Relaxed structures from a DFT study of pyrrole adsorbed on hydroxylated anatase TiO2(001), with 4.7 terminal OH per nm²

They can include metastable forms and reference structures, such as a clean host or a free molecule. Learned potentials proposed many of the starting structures, and made any amorphous part.

A slab (C4H17NO78Ti36), relaxed in r2SCAN+rVV10 with the first 63 atoms held:
136
Lattice="11.3252 0 0 0 11.3252 0 0 0 33" pbc="T T F"
H 8.209 0.358 5
H 1.219 0.565 5.51
H 5.074 3.08 5.616
O 7.602 0.597 5.709
H 11.316 2.146 5.725
O 0.296 0.587 5.818
O 3.492 0.589 5.821
H 3.692 1.567 5.768
H 7.426 2.144 5.76
O 11.254 3.138 5.788
O 4.137 3.077 5.883
O 7.269 3.125 5.881
O 0.017 5.879 6.621
O 3.733 5.895 6.627
O 7.56 5.909 6.598
O 11.28 9.149 6.622
O 3.805 9.166 6.598
O 7.571 9.197 6.658
Ti 11.31 4.165 7.205
Ti 3.755 10.856 7.22
Ti 7.536 10.867 7.233
Ti 3.772 4.221 7.28
Ti 7.527 4.213 7.252
Ti 11.322 10.812 7.269
Ti -0.001 7.499 7.414
Ti 3.772 7.538 7.405
Ti 7.549 7.511 7.417
O 9.453 11.131 7.65
O 5.666 11.151 7.643
O 1.909 3.917 7.657
O 9.411 4.004 7.693
O 5.644 4.198 7.778
O 5.663 7.532 7.775
O 9.434 7.519 7.785
O 1.884 7.566 7.78
O 1.871 10.9 7.752
O 3.765 3.738 9.233
O 7.541 3.722 9.218
O 11.323 3.737 9.187
O 7.551 11.246 9.197
O 11.315 11.25 9.237
O 3.781 11.277 9.204
O 3.774 7.502 9.328
O 7.546 7.479 9.333
O 11.324 7.494 9.337
Ti 1.874 3.714 9.639
Ti 9.431 3.734 9.633
Ti 5.655 11.305 9.639
Ti 9.438 11.298 9.65
Ti 5.659 3.75 9.663
Ti 1.887 7.501 9.727
Ti 5.658 7.518 9.728
Ti 9.437 7.51 9.728
Ti 1.89 11.271 9.658
O 1.877 1.839 10.058
O 5.665 1.846 10.059
O 9.434 1.844 10.06
O 1.883 5.615 10.093
O 5.657 5.631 10.125
O 9.435 5.617 10.103
O 1.894 9.389 10.119
O 5.66 9.404 10.093
O 9.427 9.398 10.096
O 5.657 11.291 11.617
O 9.427 11.295 11.64
O 1.871 3.723 11.673
O 5.616 3.721 11.677
O 9.49 3.723 11.66
O 1.889 7.516 11.673
O 5.691 7.517 11.708
O 9.406 7.506 11.697
O 1.892 11.287 11.654
Ti 1.89 9.412 12.043
Ti 5.694 9.411 12.048
Ti 9.399 9.412 12.045
Ti 5.64 1.836 12.077
Ti 1.887 1.857 12.093
Ti 9.441 1.866 12.08
Ti 1.884 5.614 12.091
Ti 5.665 5.582 12.113
Ti 9.446 5.591 12.115
O 3.783 9.406 12.443
O 11.316 9.388 12.431
O 0.002 1.767 12.525
O 3.748 1.812 12.526
O 7.554 1.866 12.463
O 7.546 5.54 12.534
O 0.008 5.638 12.525
O 3.777 5.654 12.511
O 7.546 9.434 12.474
O 5.659 1.594 13.985
O 1.901 5.981 14.002
O 1.883 9.422 14.004
O 9.426 9.424 13.996
O 5.674 9.497 14.007
O 1.872 1.758 14.102
O 9.436 1.829 14.073
O 5.625 5.649 14.111
O 9.467 5.719 14.072
Ti 3.785 9.434 14.344
Ti 11.311 9.408 14.328
Ti 7.556 1.528 14.428
Ti 3.785 1.448 14.524
Ti 0.011 1.457 14.495
Ti 7.559 5.921 14.509
Ti 0.014 6.071 14.509
Ti 3.782 6.077 14.472
Ti 7.548 9.417 14.453
O 7.519 7.632 14.846
O 7.618 11.201 14.961
O 3.843 7.763 15.089
O 11.287 7.775 15.121
O 3.752 11.081 15.138
O 11.277 11.108 15.071
O 4.013 2.486 15.947
O 7.235 2.558 15.947
O 3.434 4.995 15.935
O 0.261 5.052 15.945
O 11.263 2.504 16.034
H 3.836 3.468 16.01
H 0.142 4.062 16.023
O 7.611 5.104 16.114
H 6.304 2.525 16.225
H 7.548 4.114 16.168
H 2.494 5.002 16.189
H 10.523 2.35 16.633
H 6.248 10.431 17.032
H 8.973 10.385 16.993
C 8.314 9.543 17.13
C 6.882 9.567 17.146
C 8.698 8.251 17.424
H 9.674 7.796 17.463
H 5.475 7.865 17.514
C 6.465 8.287 17.45
H 7.559 6.501 17.597
N 7.571 7.515 17.629

A slab (C4H17NO78Ti36), relaxed in r2SCAN+rVV10 with the first 63 atoms held:
136
Lattice="11.3252 0 0 0 11.3252 0 0 0 33" pbc="T T F"
H 8.209 0.358 5
H 1.219 0.565 5.51
H 5.074 3.08 5.616
O 7.602 0.597 5.709
H 11.316 2.146 5.725
O 0.296 0.587 5.818
O 3.492 0.589 5.821
H 3.692 1.567 5.768
H 7.426 2.144 5.76
O 11.254 3.138 5.788
O 4.137 3.077 5.883
O 7.269 3.125 5.881
O 0.017 5.879 6.621
O 3.733 5.895 6.627
O 7.56 5.909 6.598
O 11.28 9.149 6.622
O 3.805 9.166 6.598
O 7.571 9.197 6.658
Ti 11.31 4.165 7.205
Ti 3.755 10.856 7.22
Ti 7.536 10.867 7.233
Ti 3.772 4.221 7.28
Ti 7.527 4.213 7.252
Ti 11.322 10.812 7.269
Ti -0.001 7.499 7.414
Ti 3.772 7.538 7.405
Ti 7.549 7.511 7.417
O 9.453 11.131 7.65
O 5.666 11.151 7.643
O 1.909 3.917 7.657
O 9.411 4.004 7.693
O 5.644 4.198 7.778
O 5.663 7.532 7.775
O 9.434 7.519 7.785
O 1.884 7.566 7.78
O 1.871 10.9 7.752
O 3.765 3.738 9.233
O 7.541 3.722 9.218
O 11.323 3.737 9.187
O 7.551 11.246 9.197
O 11.315 11.25 9.237
O 3.781 11.277 9.204
O 3.774 7.502 9.328
O 7.546 7.479 9.333
O 11.324 7.494 9.337
Ti 1.874 3.714 9.639
Ti 9.431 3.734 9.633
Ti 5.655 11.305 9.639
Ti 9.438 11.298 9.65
Ti 5.659 3.75 9.663
Ti 1.887 7.501 9.727
Ti 5.658 7.518 9.728
Ti 9.437 7.51 9.728
Ti 1.89 11.271 9.658
O 1.877 1.839 10.058
O 5.665 1.846 10.059
O 9.434 1.844 10.06
O 1.883 5.615 10.093
O 5.657 5.631 10.125
O 9.435 5.617 10.103
O 1.894 9.389 10.119
O 5.66 9.404 10.093
O 9.427 9.398 10.096
O 5.642 11.283 11.605
O 9.452 11.296 11.641
O 1.911 3.722 11.659
O 5.672 3.722 11.695
O 9.393 3.725 11.667
O 1.872 7.509 11.681
O 5.657 7.523 11.697
O 9.439 7.507 11.691
O 1.87 11.295 11.662
Ti 5.646 9.409 12.032
Ti 9.454 9.414 12.038
Ti 5.654 1.826 12.076
Ti 1.892 1.864 12.099
Ti 9.434 1.869 12.088
Ti 1.891 5.604 12.09
Ti 5.67 5.59 12.117
Ti 9.426 5.597 12.118
Ti 1.851 9.413 12.053
O 3.755 9.417 12.445
O 7.542 9.418 12.423
O 3.771 1.824 12.524
O 7.55 1.792 12.497
O 11.319 1.859 12.517
O 3.793 5.642 12.519
O 11.322 5.551 12.509
O 11.315 9.388 12.461
O 7.535 5.649 12.569
O 5.673 1.446 13.979
O 1.909 5.899 13.994
O 1.86 9.421 14.019
O 9.432 9.408 13.985
O 5.654 9.462 13.992
O 1.896 1.799 14.085
O 9.408 1.781 14.082
O 5.641 5.768 14.127
O 9.44 5.778 14.066
Ti 7.535 9.41 14.328
Ti 3.749 9.432 14.351
Ti 11.301 9.377 14.425
Ti 3.79 1.434 14.511
Ti 7.55 1.403 14.46
Ti 0.011 1.522 14.493
Ti 0.015 5.966 14.477
Ti 3.779 6.08 14.483
Ti 7.558 6.053 14.559
O 0.005 7.665 14.986
O 11.313 11.188 14.953
O 3.787 7.764 15.098
O 7.561 7.774 15.143
O 3.715 11.073 15.147
O 7.622 11.058 15.125
O 4.096 2.5 15.902
O 7.199 2.53 15.877
O 0.231 4.966 15.936
O 3.453 4.982 15.94
H 3.883 3.477 15.98
O 7.624 5.089 16.034
O 11.281 2.441 16.113
H 6.253 2.535 16.119
H 0.09 3.99 16.094
H 7.563 4.098 16.072
H 2.511 4.961 16.183
H 9.589 10.256 16.641
H 10.832 2.07 16.878
C 10.261 9.488 16.989
H 8.897 7.882 17.084
N 9.799 8.25 17.348
H 0.914 10.416 17.262
C 0.278 9.55 17.357
C 10.811 7.516 17.882
C 0.618 8.3 17.919
H 10.662 6.483 18.148
H 1.586 7.995 18.281

A slab (C4H17NO78Ti36), relaxed in r2SCAN+rVV10 with the first 63 atoms held:
136
Lattice="11.3252 0 0 0 11.3252 0 0 0 33" pbc="T T F"
H 8.209 0.358 5
H 1.219 0.565 5.51
H 5.074 3.08 5.616
O 7.602 0.597 5.709
H 11.316 2.146 5.725
O 0.296 0.587 5.818
O 3.492 0.589 5.821
H 3.692 1.567 5.768
H 7.426 2.144 5.76
O 11.254 3.138 5.788
O 4.137 3.077 5.883
O 7.269 3.125 5.881
O 0.017 5.879 6.621
O 3.733 5.895 6.627
O 7.56 5.909 6.598
O 11.28 9.149 6.622
O 3.805 9.166 6.598
O 7.571 9.197 6.658
Ti 11.31 4.165 7.205
Ti 3.755 10.856 7.22
Ti 7.536 10.867 7.233
Ti 3.772 4.221 7.28
Ti 7.527 4.213 7.252
Ti 11.322 10.812 7.269
Ti -0.001 7.499 7.414
Ti 3.772 7.538 7.405
Ti 7.549 7.511 7.417
O 9.453 11.131 7.65
O 5.666 11.151 7.643
O 1.909 3.917 7.657
O 9.411 4.004 7.693
O 5.644 4.198 7.778
O 5.663 7.532 7.775
O 9.434 7.519 7.785
O 1.884 7.566 7.78
O 1.871 10.9 7.752
O 3.765 3.738 9.233
O 7.541 3.722 9.218
O 11.323 3.737 9.187
O 7.551 11.246 9.197
O 11.315 11.25 9.237
O 3.781 11.277 9.204
O 3.774 7.502 9.328
O 7.546 7.479 9.333
O 11.324 7.494 9.337
Ti 1.874 3.714 9.639
Ti 9.431 3.734 9.633
Ti 5.655 11.305 9.639
Ti 9.438 11.298 9.65
Ti 5.659 3.75 9.663
Ti 1.887 7.501 9.727
Ti 5.658 7.518 9.728
Ti 9.437 7.51 9.728
Ti 1.89 11.271 9.658
O 1.877 1.839 10.058
O 5.665 1.846 10.059
O 9.434 1.844 10.06
O 1.883 5.615 10.093
O 5.657 5.631 10.125
O 9.435 5.617 10.103
O 1.894 9.389 10.119
O 5.66 9.404 10.093
O 9.427 9.398 10.096
O 5.637 11.283 11.607
O 9.447 11.297 11.639
O 1.918 3.721 11.655
O 5.662 3.723 11.695
O 9.377 3.724 11.661
O 1.856 7.509 11.688
O 5.659 7.524 11.697
O 9.447 7.507 11.697
O 1.871 11.297 11.66
Ti 5.651 9.409 12.034
Ti 9.457 9.413 12.043
Ti 5.648 1.827 12.077
Ti 1.891 1.863 12.094
Ti 9.421 1.866 12.083
Ti 1.885 5.6 12.088
Ti 5.666 5.592 12.115
Ti 9.419 5.591 12.115
Ti 1.846 9.412 12.055
O 3.755 9.415 12.441
O 7.546 9.419 12.427
O 3.765 1.817 12.526
O 7.54 1.783 12.489
O 11.314 1.869 12.505
O 11.317 5.54 12.496
O 3.788 5.665 12.512
O 11.316 9.417 12.473
O 7.53 5.658 12.562
O 5.667 1.476 13.987
O 1.902 5.822 14.004
O 1.863 9.43 14.017
O 9.435 9.426 13.993
O 5.654 9.461 13.992
O 1.887 1.821 14.088
O 9.396 1.798 14.075
O 5.633 5.737 14.127
O 9.436 5.699 14.07
Ti 3.756 9.431 14.342
Ti 7.547 9.403 14.332
Ti 11.309 9.406 14.441
Ti 3.784 1.439 14.516
Ti 7.544 1.402 14.461
Ti 0.004 1.555 14.47
Ti 0.004 5.941 14.466
Ti 3.779 6.066 14.479
Ti 7.555 6.029 14.56
O 11.298 7.641 14.873
O 11.288 11.218 14.927
O 3.77 7.754 15.082
O 7.552 7.752 15.099
O 3.712 11.074 15.14
O 7.606 11.063 15.119
O 4.072 2.492 15.92
O 7.222 2.512 15.903
H 3.885 3.473 15.999
O 3.464 4.991 15.961
O 0.23 5.069 16.042
O 7.602 5.08 16.047
O 11.238 2.52 16.069
H 0.112 4.082 16.135
H 7.549 4.089 16.085
H 6.285 2.502 16.171
H 2.517 4.952 16.183
H 10.559 2.277 16.707
H 1.242 10.437 17.037
H 9.837 10.392 16.961
C 0.603 9.575 17.149
C 10.497 9.553 17.116
H 9.129 7.81 17.445
C 10.106 8.264 17.414
H 2.004 7.875 17.547
C 1.015 8.296 17.465
H 11.247 6.515 17.627
N 11.23 7.527 17.634

A slab (C4H17NO78Ti36), relaxed in r2SCAN+rVV10 with the first 63 atoms held:
136
Lattice="11.3252 0 0 0 11.3252 0 0 0 33" pbc="T T F"
H 8.209 0.358 5
H 1.219 0.565 5.51
H 5.074 3.08 5.616
O 7.602 0.597 5.709
H 11.316 2.146 5.725
O 0.296 0.587 5.818
O 3.492 0.589 5.821
H 3.692 1.567 5.768
H 7.426 2.144 5.76
O 11.254 3.138 5.788
O 4.137 3.077 5.883
O 7.269 3.125 5.881
O 0.017 5.879 6.621
O 3.733 5.895 6.627
O 7.56 5.909 6.598
O 11.28 9.149 6.622
O 3.805 9.166 6.598
O 7.571 9.197 6.658
Ti 11.31 4.165 7.205
Ti 3.755 10.856 7.22
Ti 7.536 10.867 7.233
Ti 3.772 4.221 7.28
Ti 7.527 4.213 7.252
Ti 11.322 10.812 7.269
Ti -0.001 7.499 7.414
Ti 3.772 7.538 7.405
Ti 7.549 7.511 7.417
O 9.453 11.131 7.65
O 5.666 11.151 7.643
O 1.909 3.917 7.657
O 9.411 4.004 7.693
O 5.644 4.198 7.778
O 5.663 7.532 7.775
O 9.434 7.519 7.785
O 1.884 7.566 7.78
O 1.871 10.9 7.752
O 3.765 3.738 9.233
O 7.541 3.722 9.218
O 11.323 3.737 9.187
O 7.551 11.246 9.197
O 11.315 11.25 9.237
O 3.781 11.277 9.204
O 3.774 7.502 9.328
O 7.546 7.479 9.333
O 11.324 7.494 9.337
Ti 1.874 3.714 9.639
Ti 9.431 3.734 9.633
Ti 5.655 11.305 9.639
Ti 9.438 11.298 9.65
Ti 5.659 3.75 9.663
Ti 1.887 7.501 9.727
Ti 5.658 7.518 9.728
Ti 9.437 7.51 9.728
Ti 1.89 11.271 9.658
O 1.877 1.839 10.058
O 5.665 1.846 10.059
O 9.434 1.844 10.06
O 1.883 5.615 10.093
O 5.657 5.631 10.125
O 9.435 5.617 10.103
O 1.894 9.389 10.119
O 5.66 9.404 10.093
O 9.427 9.398 10.096
O 5.645 11.284 11.598
O 9.445 11.297 11.638
O 1.87 3.723 11.673
O 5.672 3.722 11.694
O 9.43 3.726 11.68
O 1.892 7.513 11.669
O 5.662 7.516 11.701
O 9.426 7.51 11.687
O 1.881 11.294 11.656
Ti 1.885 9.413 12.041
Ti 5.657 9.408 12.032
Ti 9.433 9.416 12.03
Ti 5.651 1.824 12.074
Ti 1.88 1.859 12.109
Ti 9.438 1.865 12.102
Ti 1.884 5.612 12.094
Ti 5.67 5.585 12.125
Ti 9.434 5.601 12.125
O 3.771 9.417 12.439
O 7.544 9.423 12.426
O 11.322 9.386 12.43
O 7.551 1.817 12.509
O 3.764 1.853 12.525
O 3.782 5.613 12.533
O 11.323 5.605 12.535
O 11.314 1.824 12.559
O 7.542 5.621 12.581
O 5.662 1.363 13.948
O 1.898 6.05 13.984
O 1.88 9.419 13.995
O 9.433 9.424 13.975
O 5.662 9.465 13.984
O 1.891 1.683 14.085
O 9.407 1.699 14.098
O 5.638 5.776 14.125
O 9.452 5.875 14.069
Ti 7.546 9.41 14.348
Ti 11.319 9.411 14.35
Ti 3.772 9.428 14.36
Ti 0 1.438 14.541
Ti 3.789 1.403 14.498
Ti 7.532 1.382 14.462
Ti 0.014 6.105 14.499
Ti 3.771 6.096 14.485
Ti 7.559 6.059 14.558
O 3.812 7.772 15.123
O 7.535 7.768 15.125
O 7.597 11.052 15.149
O 11.297 11.089 15.121
O 11.301 7.801 15.158
O 3.73 11.052 15.17
O 4.141 2.513 15.849
O 7.082 2.543 15.823
H 3.867 3.474 15.939
O 0.249 5.031 15.878
O 3.405 4.963 15.897
O 0.003 2.496 16.018
H 6.118 2.549 16.008
H 0.128 4.04 15.993
H 7.462 4.061 15.982
O 7.635 5.046 16.017
H 2.47 4.963 16.168
H 10.945 2.267 16.898
H 8.914 4.693 17.642
H 8.442 2.256 17.867
N 9.511 4.074 18.175
C 9.324 2.724 18.27
C 10.691 4.423 18.769
H 11.028 5.445 18.769
C 10.412 2.197 18.943
H 10.543 1.16 19.211
C 11.275 3.28 19.261
H 0.888 3.226 19.789
